Relaxed crystal structures

TlAlTe2 (I-42d), relaxed in HSEsol:
{"group": "I-42d", "cell": {"a": 7.783, "c": 8.809}, "sites": [["Tl", "4a", 0, 0, 0], ["Al", "4b", 0, 0, 0.5], ["Te", "8d", 0.3288, 0.25, 0.125]]}

GaHTe2 (Cc), relaxed in HSEsol:
{"group": "Cc", "cell": {"a": 8.509, "b": 8.666, "c": 7.042, "beta": 125.37}, "sites": [["Ga", "4a", 0.875, 0.8806, 0], ["Te", "4a", 0.26, 0.8813, 0.2537], ["Te", "4a", 0.7413, 0.8762, 0.2459], ["H", "4a", 0.2692, 0.7953, 0.0427]]}

CuAlTe2 (Pmc21), relaxed in HSEsol:
{"group": "Pmc2_1", "cell": {"a": 4.202, "b": 7.325, "c": 6.965}, "sites": [["Cu", "2a", 0, 0.3284, 0], ["Al", "2b", 0.5, 0.8383, -0.0067], ["Te", "2a", 0, 0.3414, 0.3676], ["Te", "2b", 0.5, 0.8269, 0.3697]]}
